Relaxed structures from a DFT study of the ligand transfer F* + SiCl2(CH3)2 → Cl* + SiFCl(CH3)2, which hands Cl to a top Y atom (originally bonded to 8 F) on YF3(010)

They can include metastable forms and reference structures, such as a clean host or a free molecule. Learned potentials proposed many of the starting structures, and made any amorphous part.

A slab (C2Cl2F108H6SiY36), relaxed in r2SCAN+rVV10 with the first 36 atoms held:
155
Lattice="13.0249 0 0 4.3416 12.7437 0 0 0 27.5" pbc="T T F"
F 1.567 1.014 6
F 5.909 1.014 6
F 10.25 1.014 6
F 4.946 4.2 6
F 9.287 4.2 6
F 13.629 4.2 6
F 5.909 7.386 6
F 10.25 7.386 6
F 14.592 7.386 6
F 4.946 10.572 6
F 9.287 10.572 6
F 13.629 10.572 6
F 3.89 0.137 7.216
F 8.231 0.137 7.216
F 12.573 0.137 7.216
F 2.623 3.323 7.216
F 6.965 3.323 7.216
F 11.306 3.323 7.216
F 3.889 6.509 7.216
F 8.231 6.509 7.216
F 12.573 6.509 7.216
F 6.965 9.695 7.216
F 11.306 9.695 7.216
F 15.648 9.695 7.216
Y 4.694 2.387 7.258
Y 9.035 2.386 7.258
Y 13.377 2.387 7.258
Y 6.161 5.572 7.258
Y 10.502 5.572 7.258
Y 14.844 5.572 7.258
Y 4.694 8.758 7.258
Y 9.035 8.758 7.258
Y 13.377 8.758 7.258
Y 6.161 11.944 7.258
Y 10.502 11.944 7.258
Y 14.844 11.944 7.258
F 1.619 1.058 8.571
F 5.963 1.057 8.571
F 10.304 1.058 8.571
F 4.893 4.244 8.57
F 9.235 4.243 8.572
F 13.576 4.244 8.573
F 5.96 7.428 8.571
F 10.303 7.428 8.575
F 14.643 7.43 8.572
F 4.893 10.614 8.571
F 9.235 10.616 8.569
F 13.577 10.612 8.574
F 3.819 2.143 9.385
F 8.165 2.142 9.39
F 12.505 2.143 9.393
F 2.693 5.33 9.39
F 7.035 5.326 9.39
F 11.373 5.327 9.398
F 3.82 8.512 9.392
F 8.158 8.515 9.384
F 12.504 8.511 9.399
F 7.032 11.7 9.386
F 11.377 11.695 9.392
F 15.719 11.7 9.389
Y 2.463 0.834 10.681
Y 6.808 0.829 10.681
Y 11.147 0.833 10.681
F 1.795 3.047 10.688
F 6.137 3.044 10.683
F 10.48 3.047 10.684
Y 4.052 4.018 10.681
Y 8.398 4.02 10.688
Y 12.732 4.022 10.689
F 4.719 6.233 10.687
F 9.058 6.234 10.686
F 13.401 6.232 10.688
Y 2.457 7.208 10.688
Y 6.802 7.202 10.68
Y 11.146 7.2 10.7
F 6.134 9.418 10.684
F 10.474 9.415 10.691
F 14.822 9.42 10.685
Y 4.05 10.39 10.683
Y 8.391 10.393 10.673
Y 12.735 10.381 10.696
F 4.716 12.606 10.685
F 9.059 12.604 10.677
F 13.404 12.601 10.689
F 3.829 2.135 11.968
F 8.165 2.141 11.974
F 12.501 2.146 11.984
F 2.69 5.329 11.972
F 7.035 5.326 11.978
F 11.383 5.326 11.999
F 3.819 8.514 11.981
F 8.166 8.515 11.963
F 12.499 8.509 11.996
F 7.027 11.698 11.971
F 11.378 11.696 11.978
F 15.714 11.7 11.975
F 5.964 1.049 12.793
F 1.621 1.055 12.795
F 10.31 1.066 12.796
F 4.89 4.245 12.791
F 9.249 4.242 12.806
F 13.577 4.244 12.803
F 5.97 7.437 12.798
F 10.299 7.412 12.814
F 14.64 7.435 12.807
F 4.884 10.617 12.8
F 9.224 10.631 12.786
F 13.58 10.598 12.811
F 8.229 0.141 14.142
Y 4.703 2.383 14.1
Y 9.025 2.382 14.105
Y 13.385 2.384 14.107
F 2.644 3.309 14.123
F 6.946 3.308 14.131
Y 6.159 5.572 14.105
Y 14.863 5.568 14.1
F 3.911 6.497 14.135
Y 4.689 8.758 14.111
Y 9.02 8.771 14.075
F 6.956 9.696 14.14
F 11.298 9.709 14.134
Y 6.161 11.944 14.105
Y 10.505 11.94 14.108
Y 14.847 11.948 14.101
F 3.891 0.136 14.151
F 12.578 0.136 14.154
F 11.314 3.336 14.2
Y 10.507 5.566 14.164
F 8.215 6.508 14.156
F 12.575 6.52 14.177
Y 13.368 8.75 14.164
F 15.651 9.696 14.174
F 1.572 1.01 15.371
F 5.91 1.007 15.373
F 10.244 1.017 15.369
F 4.95 4.198 15.372
F 9.216 4.186 15.362
F 13.7 4.168 15.37
F 5.903 7.387 15.379
F 10.179 7.425 15.369
F 14.653 7.364 15.365
F 4.957 10.569 15.376
F 9.276 10.568 15.365
F 13.64 10.612 15.373
Cl 11.613 5.362 17.125
Cl 12.289 8.679 17.199
H 9.01 7.365 17.459
Si 11.344 7.121 18.19
C 9.546 7.475 18.399
H 9.402 8.491 18.771
H 9.123 6.778 19.126
H 13.307 6.699 19.605
C 12.25 6.9 19.784
H 11.829 6.066 20.349
H 12.171 7.805 20.391

A slab (C2Cl2F108H6SiY36), relaxed in r2SCAN+rVV10 with the first 36 atoms held:
155
Lattice="13.0249 0 0 4.3416 12.7437 0 0 0 27.5" pbc="T T F"
F 1.567 1.014 6
F 5.909 1.014 6
F 10.25 1.014 6
F 4.946 4.2 6
F 9.287 4.2 6
F 13.629 4.2 6
F 5.909 7.386 6
F 10.25 7.386 6
F 14.592 7.386 6
F 4.946 10.572 6
F 9.287 10.572 6
F 13.629 10.572 6
F 3.89 0.137 7.216
F 8.231 0.137 7.216
F 12.573 0.137 7.216
F 2.623 3.323 7.216
F 6.965 3.323 7.216
F 11.306 3.323 7.216
F 3.889 6.509 7.216
F 8.231 6.509 7.216
F 12.573 6.509 7.216
F 6.965 9.695 7.216
F 11.306 9.695 7.216
F 15.648 9.695 7.216
Y 4.694 2.387 7.258
Y 9.035 2.386 7.258
Y 13.377 2.387 7.258
Y 6.161 5.572 7.258
Y 10.502 5.572 7.258
Y 14.844 5.572 7.258
Y 4.694 8.758 7.258
Y 9.035 8.758 7.258
Y 13.377 8.758 7.258
Y 6.161 11.944 7.258
Y 10.502 11.944 7.258
Y 14.844 11.944 7.258
F 1.619 1.058 8.57
F 5.963 1.057 8.57
F 10.304 1.058 8.571
F 4.893 4.244 8.57
F 9.236 4.244 8.572
F 13.575 4.244 8.573
F 5.959 7.428 8.57
F 10.303 7.428 8.575
F 14.644 7.43 8.572
F 4.893 10.615 8.571
F 9.235 10.616 8.569
F 13.577 10.612 8.574
F 3.819 2.143 9.385
F 8.165 2.142 9.391
F 12.506 2.143 9.393
F 2.693 5.33 9.39
F 7.035 5.326 9.39
F 11.373 5.328 9.399
F 3.821 8.512 9.392
F 8.157 8.515 9.384
F 12.503 8.511 9.4
F 7.031 11.701 9.386
F 11.377 11.695 9.392
F 15.719 11.7 9.389
Y 2.462 0.834 10.681
Y 6.807 0.829 10.681
Y 11.146 0.834 10.682
F 1.795 3.047 10.688
F 6.138 3.044 10.683
F 10.48 3.048 10.684
Y 4.052 4.018 10.68
Y 8.398 4.02 10.689
Y 12.731 4.022 10.69
F 4.719 6.233 10.687
F 9.058 6.234 10.688
F 13.402 6.231 10.688
Y 2.456 7.208 10.688
Y 6.801 7.202 10.68
Y 11.145 7.2 10.702
F 6.134 9.418 10.684
F 10.473 9.414 10.692
F 14.822 9.42 10.685
Y 4.05 10.39 10.683
Y 8.39 10.394 10.674
Y 12.736 10.381 10.696
F 4.716 12.606 10.685
F 9.059 12.603 10.677
F 13.404 12.601 10.689
F 3.83 2.134 11.967
F 8.165 2.141 11.974
F 12.501 2.146 11.984
F 2.691 5.329 11.972
F 7.034 5.326 11.977
F 11.382 5.328 12.001
F 3.819 8.513 11.982
F 8.166 8.515 11.963
F 12.499 8.508 11.996
F 7.027 11.698 11.972
F 11.379 11.695 11.978
F 15.714 11.7 11.975
F 5.965 1.047 12.794
F 1.621 1.056 12.795
F 10.31 1.066 12.797
F 4.89 4.244 12.791
F 9.249 4.241 12.807
F 13.576 4.245 12.804
F 5.97 7.437 12.798
F 10.3 7.414 12.818
F 14.64 7.434 12.808
F 4.884 10.617 12.801
F 9.225 10.632 12.786
F 13.58 10.598 12.812
F 8.23 0.141 14.143
Y 4.703 2.381 14.1
Y 9.024 2.381 14.104
Y 13.383 2.384 14.108
F 2.645 3.308 14.121
F 6.945 3.306 14.13
Y 6.159 5.571 14.104
Y 14.865 5.566 14.1
F 3.914 6.496 14.134
Y 4.69 8.757 14.111
Y 9.018 8.77 14.075
F 6.955 9.697 14.139
F 11.299 9.708 14.137
Y 6.161 11.944 14.106
Y 10.505 11.938 14.109
Y 14.847 11.948 14.102
F 3.89 0.136 14.151
F 12.578 0.135 14.155
F 11.315 3.337 14.204
Y 10.503 5.569 14.169
F 8.215 6.505 14.151
F 12.572 6.524 14.18
Y 13.369 8.749 14.164
F 15.651 9.696 14.175
F 1.571 1.011 15.372
F 5.91 1.006 15.373
F 10.245 1.016 15.369
F 4.951 4.196 15.372
F 9.212 4.184 15.363
F 13.706 4.166 15.37
F 5.907 7.388 15.378
F 10.168 7.427 15.377
F 14.655 7.361 15.364
F 4.957 10.569 15.377
F 9.275 10.567 15.365
F 13.639 10.611 15.375
Cl 11.613 5.351 17.104
Cl 12.306 8.665 17.207
H 9.071 7.53 17.524
Si 11.39 7.095 18.205
C 9.603 7.461 18.47
H 9.492 8.405 19.008
H 9.152 6.666 19.067
H 13.387 6.603 19.544
C 12.344 6.836 19.764
H 11.919 6.01 20.337
H 12.315 7.738 20.379

A slab (ClF107Y36), relaxed in r2SCAN+rVV10 with the first 36 atoms held:
144
Lattice="13.0249 0 0 4.3416 12.7437 0 0 0 27.5" pbc="T T F"
F 1.567 1.014 6
F 5.909 1.014 6
F 10.25 1.014 6
F 4.946 4.2 6
F 9.287 4.2 6
F 13.629 4.2 6
F 5.909 7.386 6
F 10.25 7.386 6
F 14.592 7.386 6
F 4.946 10.572 6
F 9.287 10.572 6
F 13.629 10.572 6
F 3.89 0.137 7.216
F 8.231 0.137 7.216
F 12.573 0.137 7.216
F 2.623 3.323 7.216
F 6.965 3.323 7.216
F 11.306 3.323 7.216
F 3.889 6.509 7.216
F 8.231 6.509 7.216
F 12.573 6.509 7.216
F 6.965 9.695 7.216
F 11.306 9.695 7.216
F 15.648 9.695 7.216
Y 4.694 2.387 7.258
Y 9.035 2.386 7.258
Y 13.377 2.387 7.258
Y 6.161 5.572 7.258
Y 10.502 5.572 7.258
Y 14.844 5.572 7.258
Y 4.694 8.758 7.258
Y 9.035 8.758 7.258
Y 13.377 8.758 7.258
Y 6.161 11.944 7.258
Y 10.502 11.944 7.258
Y 14.844 11.944 7.258
F 1.618 1.06 8.572
F 5.96 1.058 8.57
F 10.303 1.059 8.573
F 4.897 4.243 8.573
F 9.238 4.242 8.577
F 13.577 4.242 8.572
F 5.962 7.426 8.572
F 10.303 7.428 8.571
F 14.643 7.427 8.573
F 4.893 10.615 8.571
F 9.231 10.616 8.569
F 13.578 10.615 8.571
F 3.82 2.146 9.393
F 8.159 2.146 9.39
F 12.5 2.144 9.397
F 2.692 5.327 9.392
F 7.04 5.323 9.395
F 11.378 5.326 9.389
F 3.821 8.512 9.388
F 8.163 8.509 9.388
F 12.506 8.514 9.386
F 7.028 11.702 9.391
F 11.376 11.698 9.386
F 15.72 11.699 9.389
Y 2.46 0.838 10.688
Y 6.801 0.827 10.678
Y 11.146 0.829 10.686
F 1.788 3.048 10.689
F 6.14 3.045 10.697
F 10.472 3.048 10.7
Y 4.057 4.024 10.691
Y 8.398 4.015 10.699
Y 12.735 4.019 10.687
F 4.719 6.233 10.681
F 9.066 6.226 10.696
F 13.395 6.232 10.692
Y 2.464 7.204 10.686
Y 6.806 7.198 10.689
Y 11.15 7.207 10.677
F 6.139 9.416 10.683
F 10.478 9.419 10.678
F 14.825 9.417 10.682
Y 4.055 10.387 10.684
Y 8.387 10.391 10.678
Y 12.738 10.39 10.684
F 4.715 12.611 10.688
F 9.055 12.605 10.676
F 13.406 12.6 10.678
F 8.179 2.12 11.966
F 3.82 2.15 11.98
F 12.485 2.152 11.996
F 2.686 5.328 11.977
F 7.042 5.316 11.981
F 11.351 5.316 11.974
F 3.83 8.507 11.975
F 8.165 8.517 11.97
F 12.515 8.514 11.97
F 7.028 11.708 11.978
F 11.38 11.695 11.972
F 15.722 11.691 11.973
F 5.95 1.039 12.783
F 10.307 1.035 12.803
F 1.611 1.074 12.801
F 13.563 4.247 12.807
F 4.883 4.27 12.808
F 5.965 7.406 12.8
F 14.652 7.429 12.8
F 10.329 7.452 12.784
F 4.892 10.613 12.796
F 9.229 10.624 12.786
F 13.586 10.61 12.797
F 9.205 4.227 12.889
F 8.226 0.117 14.143
F 12.579 0.131 14.145
Y 8.998 2.309 14.109
Y 4.697 2.39 14.106
Y 13.355 2.396 14.125
F 6.924 3.255 14.062
Y 6.209 5.551 14.135
Y 10.522 5.612 14.1
Y 14.859 5.571 14.116
F 12.576 6.512 14.131
F 8.26 6.56 14.084
Y 4.712 8.745 14.111
Y 9.035 8.772 14.1
Y 13.376 8.755 14.11
F 6.961 9.698 14.142
F 11.311 9.715 14.14
Y 10.493 11.942 14.106
Y 14.87 11.912 14.113
Y 6.152 11.953 14.11
F 3.88 0.144 14.156
F 2.624 3.333 14.164
F 11.247 3.342 14.207
F 3.895 6.513 14.179
F 15.659 9.677 14.152
F 10.279 7.425 15.347
F 1.55 1.026 15.37
F 5.916 1.01 15.358
F 10.253 0.971 15.363
F 4.981 4.19 15.377
F 13.618 4.209 15.367
F 5.944 7.377 15.364
F 14.577 7.379 15.372
F 4.944 10.57 15.364
F 9.279 10.578 15.364
F 13.642 10.559 15.371
Cl 9.033 4.285 15.983
